Relaxed surfaces of CdTe (P63mc)

Miller indices refer to the conventional cell with roughly a = 4.6 Å, c = 7.5 Å. A slab's termination, or an adsorbate's site, needn't be the most stable one. Unless it was free, the lattice is the bulk crystal's, which may come from another functional.

A (10-13) slab (28 Cd and 28 Te atoms), relaxed in r2SCAN+rVV10 with the first 26 atoms held:
56
Lattice="9.209 0 0 2.3023 14.146 0 0 0 29.2774" pbc="T T F"
Cd 2.302 7.168 11.446
Cd 6.907 7.168 11.446
Te 4.605 12.048 11.707
Te 9.209 12.048 11.707
Cd 2.302 13.679 11.801
Cd 6.907 13.679 11.801
Te 2.302 4.413 12.062
Te 6.907 4.413 12.062
Cd 4.605 3.795 13.575
Cd 9.209 3.795 13.575
Te 2.302 8.675 13.836
Te 6.907 8.675 13.836
Cd 4.605 10.306 13.929
Cd 9.209 10.306 13.929
Te 4.605 1.04 14.19
Te 9.209 1.04 14.19
Cd 2.302 0.423 15.703
Cd 6.907 0.423 15.703
Te 4.605 5.303 15.964
Te 9.209 5.303 15.964
Cd 2.302 6.934 16.058
Cd 6.907 6.934 16.058
Te 4.605 11.814 16.318
Te 9.209 11.814 16.318
Cd 2.302 11.197 17.831
Cd 6.907 11.197 17.831
Te 6.9 4.534 7.339
Te 2.311 4.555 7.346
Te 2.303 10.854 7.624
Te 6.91 11.339 7.562
Cd 4.615 5.82 8.207
Cd 9.201 5.748 8.266
Cd 2.302 13.374 8.336
Cd 4.784 10.676 9.08
Cd 9.033 10.667 9.08
Te 4.604 1.003 9.426
Cd 2.586 2.88 9.577
Cd 6.627 2.874 9.581
Te 9.211 1.492 9.753
Te 4.606 7.905 10.036
Te 9.208 7.891 10.033
Te 6.907 1.794 18.144
Cd 4.728 3.532 18.126
Cd 9.086 3.53 18.127
Te 2.302 1.999 18.181
Te 2.302 8.368 18.538
Te 6.907 8.408 18.499
Cd 4.622 7.087 19.325
Cd 9.191 7.085 19.322
Cd 4.605 13.736 19.594
Cd 9.209 13.623 19.684
Te 2.342 12.377 20.413
Te 6.867 12.383 20.416
Cd 2.302 4.37 20.534
Te 4.924 4.761 20.75
Te 8.888 4.761 20.75

A (10-12) slab (24 Cd and 24 Te atoms), relaxed in r2SCAN+rVV10 with the first 24 atoms held:
48
Lattice="9.209 0 0 0 10.982 0 0 0 30.8282" pbc="T T F"
Cd 0 1.329 11.759
Cd 4.605 1.329 11.759
Te 2.302 10.692 11.983
Te 6.907 10.692 11.983
Cd 0 5.854 12.673
Cd 4.605 5.854 12.673
Te 0 3.271 13.811
Te 4.605 3.271 13.811
Cd 2.302 9.415 14.5
Cd 6.907 9.415 14.5
Te 0 7.796 14.724
Te 4.605 7.796 14.724
Cd 2.302 2.958 15.414
Cd 6.907 2.958 15.414
Te 2.302 0.375 16.552
Te 6.907 0.375 16.552
Cd 0 6.519 17.242
Cd 4.605 6.519 17.242
Te 2.302 4.9 17.466
Te 6.907 4.9 17.466
Cd 0 0.062 18.155
Cd 4.605 0.062 18.155
Te 0 8.461 19.293
Te 4.605 8.461 19.293
Te 4.605 9.122 7.989
Te 0 8.695 8.244
Cd 0 0.306 8.511
Te 4.605 2.209 9.032
Te 0 2.875 9.262
Cd 2.515 8.904 9.684
Cd 6.694 8.904 9.684
Cd 2.649 3.941 9.786
Cd 6.56 3.941 9.786
Te 2.309 6.298 11.102
Te 6.901 6.298 11.102
Cd 2.359 3.715 20.028
Cd 6.85 3.715 20.028
Te 4.605 2.007 20.178
Te 0 2.109 20.153
Cd 2.328 8.128 20.967
Cd 6.881 8.128 20.967
Cd 4.605 0.046 22.15
Cd 0 0.118 22.09
Cd 0 5.536 22.187
Te 2.628 5.537 22.157
Te 6.582 5.537 22.157
Te 2.273 9.936 23.139
Te 6.936 9.936 23.139

A (10-13) slab (14 Cd and 14 Te atoms), relaxed in r2SCAN+rVV10 with the first 12 atoms held:
28
Lattice="4.6045 0 0 2.3023 14.146 0 0 0 27.7648" pbc="T T F"
Cd 2.302 7.168 11.446
Te 4.605 12.048 11.707
Cd 2.302 13.679 11.801
Te 2.302 4.413 12.062
Cd 4.605 3.795 13.575
Te 2.302 8.675 13.836
Cd 4.605 10.306 13.929
Te 4.605 1.04 14.19
Cd 2.302 0.423 15.703
Te 4.605 5.303 15.964
Cd 2.302 6.934 16.058
Te 4.605 11.814 16.318
Te 2.302 4.536 7.118
Te 2.302 10.788 7.556
Cd 4.605 5.8 8.016
Cd 2.302 13.341 8.207
Cd 4.605 10.556 9.271
Cd 2.302 3.16 9.549
Te 4.605 1.435 9.646
Te 4.605 7.78 9.936
Cd 2.302 11.299 17.941
Te 2.302 2.04 17.974
Cd 4.605 3.683 18.427
Te 2.302 8.481 18.419
Cd 4.605 7.186 19.44
Cd 4.605 13.96 19.62
Te 2.302 12.621 20.398
Te 4.605 4.923 20.839

A (10-11) slab (8 Cd and 8 Te atoms), relaxed in r2SCAN+rVV10 with the first 6 atoms held:
16
Lattice="4.6045 0 0 2.3023 8.5381 0 0 0 27.8964" pbc="T T F"
Te 4.605 4.594 11.448
Te 4.605 0.014 12.035
Cd 2.302 0.233 13.654
Cd 4.605 4.192 14.242
Te 2.302 2.731 14.974
Te 4.605 6.69 15.561
Te 2.297 6.294 7.868
Cd 4.599 7.863 8.118
Te 2.311 2.044 8.425
Cd 4.613 2.087 9.982
Cd 2.303 6.036 10.614
Cd 2.294 1.165 17.243
Cd 2.303 6.488 17.16
Te 4.595 0.62 18.776
Cd 4.617 3.424 18.844
Te 2.315 4.853 19.405
